Relaxed surfaces of Ir2Al3 (Immm)

Miller indices refer to the conventional cell with roughly a = 2.9 Å, b = 3.4 Å, c = 13.8 Å. A slab's termination, or an adsorbate's site, needn't be the most stable one. Unless it was free, the lattice is the bulk crystal's, which may come from another functional.

A (110) slab (18 Al and 12 Ir atoms), relaxed in r2SCAN:
30
Lattice="4.5116 0 0 -2.2558 6.8928 0 0 0 25.451" pbc="T T F"
Al 0.408 2.718 7.035
Al 2.664 4.175 7.035
Al 0.412 0 7.141
Ir 2.658 1.477 7.316
Ir 0.402 5.416 7.316
Al 2.728 0 9.371
Ir 0.454 1.499 9.427
Al 2.717 2.734 9.376
Al 0.461 4.159 9.376
Ir 2.71 5.394 9.427
Al 0.663 0 11.632
Ir 2.89 1.475 11.557
Al 0.654 2.686 11.642
Al 2.91 4.207 11.642
Ir 0.635 5.418 11.557
Al 3.413 0 13.819
Al 3.422 2.686 13.809
Al 1.166 4.207 13.809
Ir 1.186 1.475 13.894
Ir -1.07 5.418 13.894
Ir 3.622 1.499 16.024
Ir 1.366 5.394 16.024
Al 1.348 0 16.08
Al 1.359 2.734 16.075
Al -0.897 4.159 16.075
Ir 1.418 1.477 18.135
Ir -0.837 5.416 18.135
Al 3.664 0 18.31
Al -0.843 2.718 18.416
Al 1.412 4.175 18.416

A (001) slab (6 Al and 4 Ir atoms), relaxed in r2SCAN:
10
Lattice="2.9214 0 0 0 3.438 0 0 0 26.6086" pbc="T T F"
Al 0 0 7.228
Ir 1.461 1.719 8.396
Al 0 0 9.874
Ir 1.461 1.719 11.353
Al 0 0 12.557
Al 1.461 1.719 14.052
Ir 0 0 15.256
Al 1.461 1.719 16.734
Ir 0 0 18.213
Al 1.461 1.719 19.381

A (015) slab (18 Al and 12 Ir atoms), relaxed in r2SCAN:
30
Lattice="2.9214 0 0 1.4607 11.0174 0 0 0 25.2349" pbc="T T F"
Al 2.921 1.335 6.833
Al 2.921 9.871 7.182
Al 2.921 5.648 7.26
Ir 1.461 3.341 7.431
Ir 1.461 7.78 7.433
Al 1.461 1.397 9.255
Al 2.921 3.709 9.384
Al 2.921 8.124 9.413
Ir 1.461 10.355 9.368
Ir 1.461 5.749 9.573
Ir 2.921 1.921 11.356
Al 2.921 6.327 11.52
Al 2.921 10.751 11.543
Al 1.461 4.029 11.63
Ir 1.461 8.411 11.599
Ir 2.921 4.71 13.636
Al 2.921 9.091 13.604
Al 1.461 2.37 13.692
Al 1.461 6.794 13.715
Ir 2.921 0.182 13.878
Ir 2.921 7.372 15.662
Al 1.461 4.997 15.822
Ir 2.921 2.766 15.867
Al 1.461 9.412 15.85
Al 1.461 0.706 15.98
Ir 2.921 5.341 17.802
Ir 2.921 9.78 17.804
Al 1.461 7.472 17.975
Al 1.461 3.249 18.053
Al 2.921 0.768 18.402

A (013) slab (18 Al and 12 Ir atoms), relaxed in r2SCAN:
30
Lattice="2.9214 0 0 1.4607 8.6084 0 0 0 30.3572" pbc="T T F"
Al 1.461 6.561 7.227
Ir 2.921 8.501 7.983
Al 2.921 2.216 8.335
Ir 1.461 4.322 8.827
Al 2.921 6.285 9.428
Al 1.461 8.514 9.969
Ir 1.461 1.867 10.598
Al 2.921 4.104 10.977
Ir 1.461 6.329 11.527
Al 2.921 8.329 12.219
Al 2.921 1.965 12.684
Ir 1.461 3.966 13.292
Al 2.921 6.175 13.788
Ir 1.461 8.401 14.317
Al 1.461 1.794 14.961
Al 2.921 4.015 15.397
Ir 1.461 6.016 16.04
Al 2.921 8.242 16.569
Ir 2.921 1.842 17.066
Al 1.461 3.843 17.673
Al 2.921 6.088 18.139
Ir 1.461 8.088 18.83
Al 1.461 1.704 19.381
Ir 2.921 3.941 19.759
Al 1.461 5.903 20.388
Al 2.921 8.131 20.93
Ir 2.921 1.487 21.53
Al 1.461 3.592 22.022
Ir 2.921 5.916 22.374
Al 1.461 7.856 23.131
